Relaxed structures from a DFT study of a free-standing (010) film of 2 cation layers cut from monoclinic (P21/c) ZrO2; bare

They can include metastable forms, forms that only their symmetry keeps from distorting, and reference structures, such as a clean host or a free molecule. Many lattices were held, and may come from another functional. Learned potentials proposed many of the starting structures, and made any amorphous part.

A film (8 O and 4 Zr atoms), relaxed in r2SCAN+rVV10:
12
Lattice="5.1297 0 0 0.84 5.2242 0 0 0 18.8" pbc="T T F"
O 2.599 3.001 7.013
O 2.942 0.18 7.266
Zr 1.792 1.6 7.987
Zr 3.985 3.833 8.393
O 4.996 1.909 8.77
O 2.62 2.698 9.479
O 5.565 4.374 9.705
O 2.358 0.092 9.872
Zr 4.032 1.283 10.571
Zr 1.979 4.134 10.995
O 0.315 0.576 11.775
O 3.288 2.742 11.787

A film (8 O and 4 Zr atoms), relaxed in r2SCAN+rVV10:
12
Lattice="5.1297 0 0 0.84 5.2242 0 0 0 18.8" pbc="T T F"
O 3.246 2.457 6.976
O 0.9 3.567 7.365
Zr 1.743 1.869 8.066
Zr 4.334 3.532 8.25
O 4.984 1.644 8.825
O 2.304 0.02 9.035
O 2.724 2.632 9.765
O 5.404 4.256 9.976
Zr 3.914 0.921 10.55
Zr 2.163 4.482 10.733
O 0.48 0.955 11.434
O 3.665 5.071 11.824

A film (8 O and 4 Zr atoms), relaxed in r2SCAN+rVV10:
12
Lattice="5.1297 0 0 0.84 5.2242 0 0 0 18.4" pbc="T T F"
O 2.597 0.481 6.978
O 5.582 3.093 6.978
Zr 1.525 1.788 8.002
Zr 4.51 4.4 8.002
O 5.163 0.481 8.709
O 3.018 3.093 8.709
O 2.598 0.482 9.691
O 5.583 3.094 9.691
Zr 4.09 1.789 10.398
Zr 1.946 4.401 10.398
O 5.163 0.482 11.422
O 3.018 3.094 11.422
